Relaxed surfaces of MoMg3Al4H20P8O40 (P1)

Miller indices refer to the conventional cell with roughly a = 9.4 Å, b = 10.1 Å, c = 9.2 Å, alpha = 97.5°, beta = 64.3°, gamma = 80.9°. A slab's termination, or an adsorbate's site, needn't be the most stable one. Unless it was free, the lattice is the bulk crystal's, which may come from another functional.

A (100) slab (8 Al, 40 H, 6 Mg, 2 Mo, 80 O and 16 P atoms, net moment 6 μB), relaxed in r2SCAN with the first 75 atoms held:
152
Lattice="9.2358 0 0 1.3232 10.0177 0 0 0 31.0286" pbc="T T F"
O 4.714 5.367 11.53
Mo 3.231 3.847 11.613
O 1.569 2.384 11.79
O 6.684 6.882 11.78
H 6.343 8.953 11.84
O 6.43 9.919 11.891
H 4.237 0.257 12.118
Mg 7.06 0.548 12.446
O 2.05 0.043 12.549
P 5.442 6.31 12.468
O 9.237 6.591 12.517
Al 3.03 8.342 12.48
O 8.952 1.056 12.744
H 1.392 5.436 12.803
P 1.181 1.284 12.918
O 4.544 7.529 12.856
O 2.243 5.054 13.081
O 4.393 2.679 13.232
O 8.562 8.84 13.527
H 8.265 3.661 13.62
P 9.459 7.644 13.619
O 1.722 8.008 13.58
O 5.865 5.616 13.771
H 2.136 4.745 14.026
O 6.435 1.522 14.157
H 5.632 8.342 14.249
O 1.622 1.797 14.269
H 7.153 8.65 14.416
P 5.124 2.235 14.45
O 8.625 3.89 14.487
H 8.768 4.848 14.485
H 3.22 1.363 14.947
O 9.187 6.873 14.937
O 6.322 8.468 14.915
O 4.156 1.211 15.241
H 7.568 1.488 15.218
Al 5.474 5.115 15.385
O 5.381 3.373 15.482
O 1.942 4.406 15.547
Mg 0.733 2.751 15.833
O 3.956 5.87 15.845
H 3.72 7.947 15.946
O 8.276 1.412 15.951
O 3.856 8.906 15.986
H 2.99 9.297 16.168
P 2.666 5.318 16.504
O 6.628 5.54 16.639
Al 9.614 7.367 16.56
O 10.02 9.059 16.589
Mg 5.82 9.543 16.591
O 6.387 0.057 16.893
O 1.888 6.591 16.912
P 7.858 0.281 16.995
H 8.099 4.235 16.952
O 1.754 1.694 17.246
O 8.98 3.926 17.205
P 6.873 6.596 17.748
O 8.357 6.988 17.689
O 5.955 7.78 17.658
O 3.007 4.596 17.783
H 5.08 3.041 17.862
O 3.803 0.544 18.212
H 8.933 3.688 18.157
O 8.357 0.698 18.375
H 3.017 7.304 18.362
P 2.465 1.22 18.481
H 4.541 7.584 18.533
O 5.017 3.44 18.743
H 5.648 4.183 18.752
H 0.585 0.276 18.962
O 3.714 7.383 19.029
O 6.658 5.839 19.091
O 1.541 0.133 19.223
H 4.939 0.411 19.339
Al 3.087 4.029 19.42
H 8.176 0.917 6.559
O 8.699 0.6 7.298
O 7.339 6.26 7.537
H 9.712 9.663 7.459
O 9.083 8.16 7.569
O 4.602 3.497 7.684
Mg 5.971 4.907 7.98
O 4.495 1.076 8.307
P 8.018 7.396 8.268
O 3.03 7.787 8.402
O 2.402 2.492 8.461
Mg 0.721 1.509 8.581
P 3.932 2.52 8.613
H 4.1 6.733 8.675
O 6.902 8.405 8.76
O 4.807 6.084 8.985
O 7.092 3.804 9.074
Al 5.805 9.596 9.092
H 1.977 4.395 9.28
P 2.988 8.645 9.618
O 2.111 9.884 9.554
O 8.572 6.864 9.672
H 2.185 5.832 9.897
H 4.673 5.893 9.933
O 9.013 2.495 10.002
O 4.439 9.152 9.993
O 4.301 2.754 10.115
O 2.031 4.896 10.113
P 7.746 3.282 10.299
H 9.859 9.774 10.341
H 8.755 8.711 10.357
H 5.786 2.467 10.724
O 8.97 9.582 10.723
O 2.553 7.827 10.88
O 6.729 2.314 11.07
H 0.834 2.45 11.093
Al 8.178 6.153 11.185
O 8.093 4.406 11.313
O 2.657 2.332 19.53
O 8.761 3.315 19.807
Mo 7.323 1.747 19.9
O 5.701 0.26 19.977
O 1.524 4.831 19.985
H 1.253 6.832 20.18
O 1.332 7.802 20.159
H 9.717 8.155 20.447
P 9.522 4.282 20.702
Mg 3.281 8.438 20.697
O 4.068 4.522 20.811
Al 7.128 6.287 20.753
O 7.421 8.007 20.933
O 8.64 5.488 21.086
O 5.12 9.094 21.082
P 6.599 9.299 21.202
H 5.377 3.024 21.313
O 8.782 0.621 21.417
O 6.191 2.577 21.604
P 4.348 5.556 21.914
O 5.857 5.847 21.855
O 3.495 6.778 21.898
O 0.712 3.601 22.01
H 5.918 1.762 22.088
O 7.089 10 22.448
O 2.398 9.105 22.585
P 9.157 0.201 22.785
H 3.617 1.436 22.864
O 3.243 2.319 22.921
Al 1.566 2.643 23.147
H 4.06 3.79 23.139
H 2.433 8.347 23.186
H 8.431 9.663 23.174
O 4.084 4.775 23.278
O 0.586 1.291 23.649
O 9.352 9.556 23.609
H 2.515 4.462 24.388
O 1.742 3.873 24.553
H 0.985 4.451 24.788

A (100) slab (8 Al, 40 H, 6 Mg, 2 Mo, 80 O and 16 P atoms, net moment 8 μB), relaxed in r2SCAN with the first 73 atoms held:
152
Lattice="9.2358 0 0 1.3232 10.0177 0 0 0 30.8521" pbc="T T F"
Mg 0.733 2.751 11.593
O 3.956 5.87 11.605
O 8.276 1.412 11.711
H 3.72 7.947 11.706
O 3.856 8.906 11.746
H 2.99 9.297 11.928
P 2.666 5.318 12.264
Al 9.614 7.367 12.32
O 10.02 9.059 12.349
O 6.628 5.54 12.399
Mg 5.82 9.543 12.351
O 6.387 0.057 12.653
H 8.099 4.235 12.712
O 1.888 6.591 12.672
P 7.858 0.281 12.755
O 1.754 1.694 13.006
O 8.98 3.926 12.965
O 8.357 6.988 13.449
O 5.955 7.78 13.418
O 3.007 4.596 13.543
P 6.873 6.596 13.508
H 5.08 3.041 13.622
H 8.933 3.688 13.917
O 3.803 0.544 13.972
O 8.357 0.698 14.135
H 3.017 7.304 14.122
P 2.465 1.22 14.241
H 4.541 7.584 14.293
O 5.017 3.44 14.503
H 5.648 4.183 14.512
H 0.585 0.276 14.722
O 3.714 7.383 14.789
O 6.658 5.839 14.851
O 1.541 0.133 14.983
H 4.939 0.411 15.099
Al 3.087 4.029 15.18
O 2.664 2.326 15.306
O 8.811 3.318 15.547
Mo 7.328 1.797 15.63
O 5.666 0.335 15.806
O 1.545 4.833 15.796
H 1.204 6.904 15.857
O 1.291 7.869 15.908
H 9.657 8.226 16.134
P 9.538 4.261 16.484
O 4.098 4.541 16.533
Al 7.127 6.293 16.497
Mg 3.244 8.516 16.462
O 7.47 8.011 16.566
H 5.489 3.387 16.819
O 5.136 9.024 16.761
O 8.641 5.479 16.872
P 6.601 9.253 16.934
O 6.34 3.005 17.097
O 8.49 0.629 17.249
O 3.423 6.791 17.544
H 3.126 1.612 17.637
P 4.32 5.594 17.636
O 5.819 5.958 17.596
O 0.726 3.567 17.787
H 6.232 2.696 18.043
O 2.619 9.49 18.174
H 9.728 6.292 18.266
O 7.042 9.765 18.285
H 2.014 6.601 18.432
P 9.221 0.186 18.467
O 3.486 1.84 18.503
H 3.629 2.799 18.501
O 1.183 6.418 18.931
O 4.048 4.824 18.954
H 8.64 9.331 18.964
H 3.752 9.457 19.235
O 9.576 9.179 19.258
H 5.202 0.225 6.862
O 7.282 9.784 7.234
H 7.008 8.809 7.345
O 6.524 7.323 7.514
O 5.008 5.26 7.631
O 1.911 2.498 7.761
Mo 3.44 3.897 7.915
H 1.228 5.914 8.246
O 9.472 6.923 8.207
O 1.837 0.064 8.273
P 5.532 6.529 8.267
Mg 7.286 0.561 8.474
O 8.98 1.468 8.465
O 1.983 5.267 8.542
O 4.759 2.385 8.593
P 1.257 1.479 8.659
O 4.298 7.421 8.656
Al 3.168 8.569 9.018
H 8.575 3.361 9.342
H 1.847 5.069 9.487
P 9.536 7.684 9.485
O 8.75 8.977 9.499
O 6.092 6.134 9.71
O 1.794 8.049 9.855
O 6.487 1.464 10.039
P 5.169 2.212 10.033
O 1.632 1.68 10.147
H 8.763 4.733 10.069
O 8.638 3.783 10.213
H 7.285 8.888 10.264
H 6.294 7.72 10.353
H 3.141 1.495 10.567
O 9.086 6.846 10.73
O 6.411 8.643 10.652
O 4.116 1.34 10.85
O 5.319 3.512 10.856
H 7.523 1.513 11.007
Al 5.502 5.228 11.053
O 1.939 4.423 11.304
Al 9.516 3.064 19.367
O 0.231 1.327 19.494
O 6.005 2.343 19.692
Mg 4.811 0.716 19.796
O 7.991 3.868 19.762
H 7.815 5.86 19.892
O 7.947 6.823 19.881
O 4.464 9.321 19.948
H 7.095 7.219 20.1
Mg 9.882 7.464 20.539
P 6.785 3.302 20.55
O 1.425 3.543 20.605
Al 4.446 5.284 20.612
O 4.76 7 20.804
H 2.845 2.034 21.017
O 5.95 4.505 21.017
O 2.479 8.147 20.979
P 3.96 8.294 21.052
O 7.226 9.761 21.189
O 3.661 1.644 21.367
P 1.665 4.563 21.736
O 3.167 4.871 21.72
O 0.792 5.771 21.743
O 7.349 2.64 21.814
H 3.375 0.921 21.947
O 8.865 8.204 22.236
O 4.385 8.924 22.4
P 7.647 9.262 22.536
H 0.916 0.402 22.55
O 0.568 1.268 22.777
H 5.352 8.697 22.823
Al 8.123 1.601 22.932
H 1.394 2.756 22.919
H 8.88 7.462 22.855
O 1.378 3.738 23.08
O 6.612 8.545 23.347
O 7.046 0.334 23.379
H 9.126 3.429 24.074
O 8.331 2.886 24.309
H 7.594 3.502 24.427

A (001) slab (8 Al, 40 H, 6 Mg, 2 Mo, 80 O and 16 P atoms, net moment 7.8 μB), relaxed in r2SCAN with the first 71 atoms held:
152
Lattice="9.442 0 0 1.6001 9.9772 0 0 0 30.6308" pbc="T T F"
O 4.98 2.19 11.62
Mo 0.835 0.331 12.187
P 8.783 6.047 12.217
O 3.292 6.3 12.335
Al 6.43 8.096 12.257
O 6.854 9.79 12.333
H 4.806 5.096 12.549
O 3.008 1.001 12.59
O 7.936 7.276 12.638
P 4.487 1.112 12.718
O 5.66 4.741 12.832
O 7.643 2.626 12.945
H 2.491 3.536 13.252
O 5.08 7.758 13.292
P 3.607 7.353 13.445
O 2.676 8.546 13.351
O 9.29 5.375 13.501
H 5.544 4.467 13.772
O 9.654 1.398 13.912
H 9.131 8.199 13.937
O 4.954 1.58 14.088
P 8.322 2.096 14.163
O 2.748 3.737 14.162
H 2.875 4.698 14.221
H 10.666 8.391 14.172
H 6.381 1.234 14.594
O 9.801 8.285 14.629
O 3.42 6.644 14.789
O 7.345 1.063 14.884
H 1.453 1.428 14.973
Al 8.766 4.912 15.085
O 8.6 3.186 15.232
O 5.338 4.122 15.399
Mg 3.94 2.637 15.545
O 7.268 5.704 15.521
H 7.131 7.815 15.599
O 7.279 8.773 15.583
O 2.127 1.337 15.708
H 6.414 9.188 15.696
P 6.067 5.087 16.283
O 9.897 5.309 16.337
O 4.02 8.917 16.29
Mg 9.286 9.416 16.27
Al 3.724 7.198 16.522
O 0.151 0.059 16.633
H 2.058 4.186 16.572
P 1.643 0.201 16.738
O 5.235 6.307 16.722
O 2.927 3.876 16.865
O 4.912 1.721 17.008
O 2.135 6.895 17.146
H 9.137 2.567 17.337
O 9.201 7.608 17.272
P 10.154 6.443 17.357
O 6.604 4.437 17.575
H 2.808 3.583 17.799
O 6.911 0.403 17.887
H 6.339 7.105 17.945
O 2.135 0.624 18.117
H 7.882 7.453 18.109
P 5.649 1.178 18.187
O 9.439 2.797 18.227
H 9.553 3.76 18.237
H 3.643 0.364 18.606
O 7.034 7.264 18.607
O 4.098 7.474 18.6
O 10.018 5.74 18.732
O 4.592 0.192 18.924
H 8.291 0.406 19.025
H 4.218 6.625 19.063
H 3.441 7.971 19.11
H 2.015 0.778 6.373
O 2.516 0.395 7.096
H 3.74 9.458 7.244
O 1.123 5.958 7.349
O 2.902 7.837 7.386
O 7.837 3.117 7.593
Mg 9.3 4.549 7.877
P 1.908 7.008 8.114
O 7.746 0.683 8.223
O 5.632 2.04 8.432
P 7.158 2.093 8.448
H 7.148 6.069 8.441
O 5.67 6.842 8.387
Mg 3.831 1.099 8.511
O 7.369 8.683 8.612
O 8.031 5.752 8.766
O 10.309 8.02 8.793
Al 9.006 9.09 8.876
O 1.015 3.524 8.996
P 6.042 8.062 9.158
O 5.103 9.276 9.214
H 5.149 3.881 9.294
O 2.525 6.332 9.412
H 5.423 5.386 9.536
H 7.921 5.568 9.721
H 2.218 8.833 9.845
O 3.012 2.26 9.87
O 7.534 2.408 10.015
O 5.417 4.507 9.985
H 3.769 9.149 9.974
H 8.495 2.256 10.241
P 1.679 2.963 10.221
O 2.904 9.089 10.49
O 6.242 7.616 10.636
O 9.104 9.261 10.737
O 0.679 2.023 10.929
H 4.222 2.319 10.955
Al 2.148 5.868 11.017
O 2.045 4.117 11.233
H 9.469 8.452 11.156
O 8.042 5.085 11.339
H 8.42 9.654 11.316
Mg 6.647 3.613 11.474
O 10.031 6.635 11.512
Al 6.067 3.988 19.142
O 5.94 2.258 19.266
O 2.545 3.289 19.529
O 4.544 4.811 19.534
Mg 1.29 1.704 19.582
O 8.992 0.286 19.716
P 3.318 4.289 20.339
O 7.266 4.469 20.33
Mo 6.478 8.408 20.282
Al 10.377 6.233 20.381
O 10.598 7.95 20.63
H 8.737 2.97 20.733
O 2.485 5.518 20.741
P 10.03 9.352 20.911
O 2.393 0.768 21.037
O 8.547 9.472 20.971
O 9.56 2.626 21.111
O 9.076 5.738 21.441
P 7.578 5.44 21.478
O 6.725 6.677 21.539
O 3.876 3.707 21.646
H 9.294 1.913 21.717
H 6.567 1.394 21.944
O 5.622 9.207 22.147
O 10.656 9.955 22.184
P 2.798 0.315 22.401
O 6.31 2.204 22.41
H 7.184 3.617 22.586
H 2.151 9.687 22.628
Al 4.666 2.61 22.697
O 7.291 4.593 22.8
H 5.688 8.553 22.856
O 3.54 1.411 23.215
O 3.378 9.584 23.236
H 5.826 4.347 23.854
O 5.017 3.831 24.099
H 4.318 4.473 24.289

A (1-11) slab (8 Al, 40 H, 6 Mg, 2 Mo, 80 O and 16 P atoms, net moment 8 μB), relaxed in r2SCAN with the first 79 atoms held:
152
Lattice="9.9388 0 0 -2.0259 12.6039 0 0 0 29.6118" pbc="T T F"
Al 7.016 11.37 11.702
Al 2.055 11.462 11.757
O 7.719 8.136 12.037
O 2.74 8.152 12.009
P 8.235 1.701 12.113
O 1.441 4.584 12.195
P 3.242 1.853 12.283
O 6.383 4.654 12.339
O 8.714 0.278 12.484
O 3.778 0.407 12.535
H 0.488 7.381 12.588
O 9.27 2.656 12.653
H 5.422 7.371 12.658
O 6.907 1.86 12.897
O 4.249 2.832 12.904
O 1.58 10.236 12.916
O 6.481 10.194 12.868
O 1.91 1.964 13.029
P 2.08 8.784 13.19
P 6.997 8.765 13.18
Al 5.895 3.249 13.257
Al 0.767 3.387 13.295
H 8.585 5.083 13.254
H 3.285 5.738 13.388
O 0.715 7.934 13.41
O 5.68 7.917 13.481
H 6.684 0.024 13.879
H 1.71 0.072 13.917
O -0.672 4.836 13.896
O 3.773 5.86 14.213
H 4.942 11.142 14.221
H 0.047 11.192 14.239
H 4.205 0.512 14.43
H 9.188 0.496 14.385
O 2.868 8.78 14.478
O 7.799 8.876 14.473
O -0.518 11.931 14.505
O 4.423 11.913 14.491
H 8.795 4.565 14.706
H 3.499 5.144 14.807
O 6.253 3.694 14.918
O 1.262 3.695 14.961
O 9.365 0.9 15.247
Mo -0.593 7.605 15.174
Mg 4.431 7.715 15.234
O 4.375 0.873 15.311
H 1.019 5.446 15.432
H 6.021 5.618 15.378
H 7.617 10.101 15.537
H 8.484 1.118 15.63
H 3.493 1.108 15.685
H 2.695 10.1 15.673
O 0.889 6.263 15.945
O 5.839 6.387 15.935
O 5.294 9.335 16.12
O 1.988 1.599 16.235
O 6.985 1.609 16.192
P 6.829 3.101 16.23
H 1.794 6.587 16.224
O 0.393 9.421 16.207
O 7.369 10.775 16.235
P 1.847 3.091 16.252
H 6.704 6.685 16.295
O 3.241 3.756 16.383
O 8.213 3.79 16.419
O 2.487 10.775 16.371
Mg -1.2 12.533 16.432
Mg 3.779 12.536 16.446
O 3.226 6.965 16.74
O 8.197 7.143 16.902
P 6.051 10.28 17.01
P 1.118 10.349 17.117
O 0.964 3.601 17.411
O 5.933 3.576 17.382
O 5.274 11.532 17.396
O 0.344 11.615 17.452
Al 4.266 3.797 17.8
Al 9.244 3.889 17.855
O -0.01 0.579 18.108
H -0.998 7.442 7.709
H 5.188 7.22 8.219
O 8.913 0.755 8.286
H 7.503 12.597 8.349
O -0.547 6.989 8.43
H 0.38 7.26 8.353
H 8.072 0.387 8.596
O 4.453 6.727 8.601
H 4.799 5.836 8.83
H 2.699 9.5 8.818
H 7.438 9.47 8.825
O 3.911 10.956 8.848
O -1.06 11.361 8.909
H 1.445 0.519 9.011
O 7.118 8.609 9.138
O 2.26 8.669 9.126
O 1.398 1.476 9.22
Mg -0.326 2.309 9.469
H 1.405 8.956 9.529
H 6.252 8.82 9.615
H 2.174 1.703 9.847
O 0.157 4.192 10.037
O 5.202 4.517 10.036
H 2.92 4.909 10.055
H 7.834 5.147 10.077
O 2.284 5.649 10.138
O -0.192 9.275 10.107
P 4.573 10.666 10.146
P -0.395 10.794 10.135
Mg 3.634 7.649 10.308
Mg 8.592 7.684 10.308
O 4.884 9.166 10.348
O 5.971 11.368 10.304
O 7.305 5.896 10.392
O 0.997 11.426 10.381
O 8.088 1.939 10.641
O 3.121 2.168 10.834
P 0.92 5.198 10.874
P 5.888 5.367 11.039
O 0.157 6.478 11.173
O 5.105 6.606 11.44
O -1.242 11.154 11.412
O 3.726 11.174 11.38
O 4.956 0.423 18.218
P 3.523 6.731 18.212
H 5.55 12.07 18.238
O 6.508 9.679 18.345
P 8.361 6.808 18.373
O 1.586 9.666 18.447
O 4.092 5.364 18.547
O 8.938 5.419 18.617
Al 1.05 8.084 18.727
O 4.415 7.822 18.805
H 0.528 12.432 18.76
O 3.827 2.584 18.958
O 2.158 6.84 18.986
O -0.584 7.82 19.025
O 8.834 2.656 19.056
O 7.046 6.964 19.126
P 9.165 1.169 19.224
P 4.17 1.123 19.293
Al 5.981 8.338 19.343
O 7.852 0.367 19.435
O 2.786 0.402 19.557
H 1.001 0.911 20.385
O 0.043 0.978 20.581
O 4.897 1.107 20.654
Mo 6.571 0.061 21.042
O 6.002 8.965 20.964
H 6.197 10.481 21.457
H 7.057 11.827 21.48
H 5.943 8.371 21.712
O 6.219 11.437 21.769

A (010) slab (8 Al, 40 H, 6 Mg, 2 Mo, 80 O and 16 P atoms, net moment 8 μB), relaxed in r2SCAN with the first 83 atoms held:
152
Lattice="9.2358 0 0 4.0967 8.507 0 0 0 34.3516" pbc="T T F"
O 7.021 0.25 11.864
H 3.476 3.73 11.874
O 3.777 1.34 12.126
O 10.295 5.536 12.163
H 10.758 7.971 12.294
Mg 8.365 1.831 12.645
Mo 5.724 5.978 12.598
O 9.386 3.456 13.33
O 6.886 7.831 13.341
P 3.52 0.613 13.478
P 10.097 4.77 13.493
O 9.254 0.542 13.948
O 6.672 2.268 13.916
H 5.964 1.538 14.018
O 6.753 4.792 14.024
O 4.062 6.502 13.974
H 3.335 5.797 14.071
O 4.831 0.5 14.241
H 1.616 1.305 14.205
O 11.435 4.671 14.214
O 2.552 1.627 14.282
H 8.217 5.464 14.292
O 9.173 5.752 14.369
P 6.254 3.553 14.761
P 12.91 7.862 14.77
O 4.783 3.508 15.004
O 11.445 7.748 15.034
Mg 2.893 3.343 15.592
Mg 9.553 7.581 15.599
H 9.299 2.992 15.933
H 6.729 7.333 15.96
O 7.093 3.458 16.063
O 4.543 7.803 16.064
O 10.165 2.909 16.356
O 7.6 7.199 16.36
O 5.635 0.539 17.013
H 4.226 1.447 16.984
O 3.395 1.975 17.04
O 3.028 4.803 17.047
H 10.85 5.7 17.027
O 10.022 6.23 17.102
H 2.705 1.36 17.323
H 10.029 3.102 17.297
H 9.326 5.602 17.339
H 7.512 7.382 17.309
Al 6.687 3.837 17.712
Al 4.2 8.15 17.748
O 8.031 0.791 17.808
O 5.429 5.024 17.808
P 6.532 0.917 18.152
P 3.946 5.176 18.174
O 1.617 0.204 18.447
O 8.197 4.366 18.38
O 6.26 2.381 18.582
O 3.731 6.663 18.586
O 10.265 3.505 19.338
O 7.854 7.822 19.334
O 6.31 0.1 19.439
O 3.7 4.354 19.467
P 2.515 0.12 19.723
P 8.974 4.277 19.714
O 2.938 1.552 20.083
O 9.315 5.692 20.107
Al 2.547 3.239 20.181
H 11.957 6.732 20.274
Al 9.395 7.417 20.262
H 7.701 0.656 20.491
H 5.841 2.43 20.656
H 5.172 4.973 20.658
O 8.552 1.018 20.795
O 8.251 3.567 20.83
H 8.444 2.01 20.867
O 6.053 5.292 20.897
H 6.006 6.274 20.898
O 5.884 7.944 20.865
O 11.326 6.902 20.998
O 5.698 2.663 21.586
H 11.389 6.143 21.597
O 2.454 3.754 21.848
O 8.972 7.95 21.886
H 5.338 1.877 22.017
Mo 4.401 8.391 22.32
Mg 7.041 4.244 22.367
O 10.902 7.006 7.429
O 4.027 2.812 7.633
O 6.573 2.903 8.125
O 4.107 7.217 8.239
P 11.805 7.284 8.531
P 5.088 3.096 8.584
O 9.435 1.983 8.734
Al 7.706 1.894 8.928
O 6.972 6.479 8.95
O 7.439 0.213 9.21
O 5.02 4.53 9.245
Al 5.251 6.287 9.162
O 2.415 1.093 9.601
O 9.175 5.404 9.664
O 11.691 6.356 9.814
P 1.18 1.913 9.894
O 5.052 2.135 9.892
P 7.998 6.27 10.08
Al 3.958 0.868 10.445
O 10.659 3.291 10.422
Al 10.739 5.068 10.525
O 8.487 7.684 10.488
H 4.041 4.418 10.602
H 6.432 2.577 10.771
O 7.423 2.757 10.761
H 7.486 3.762 10.826
O 4.853 6.971 10.845
H 7.092 0.028 10.909
H 3.884 6.82 10.858
H 0.616 0.143 11.062
O 9.704 1.137 11.121
O 7.3 5.507 11.238
O 3.386 4.528 11.333
O 1.596 1.647 22.991
O 8.123 5.81 22.997
P 2.199 3.005 23.2
P 8.766 7.156 23.207
O 7.804 0.39 23.602
O 7.978 2.914 23.711
H 4.639 3.988 23.731
O 5.371 4.7 23.681
H 11.176 8.17 23.685
O 5.456 7.22 23.849
O 3.576 2.882 23.916
H 8.915 3.245 23.877
O 10.174 7.027 23.865
O 10.48 3.885 24.03
H 6.42 7.549 23.989
O 7.871 8.04 24.107
P 7.6 1.635 24.624
P 5.106 5.9 24.72
Mg 4.112 1.275 24.943
O 6.116 1.682 24.886
Mg 10.846 5.538 24.977
O 3.619 5.926 24.994
H 1.276 1.51 25.687
O 8.578 1.552 25.735
O 6.079 5.842 25.841
H 7.971 5.8 25.811
O 2.192 1.505 26.055
O 8.907 5.812 26.137
H 2.062 3.511 26.556
H 8.733 7.813 26.573
O 4.644 0.265 26.752
H 2.143 0.892 26.796
O 11.341 4.464 26.754
H 3.048 4.671 26.805
H 5.576 0.495 26.853
H 8.893 5.225 26.901
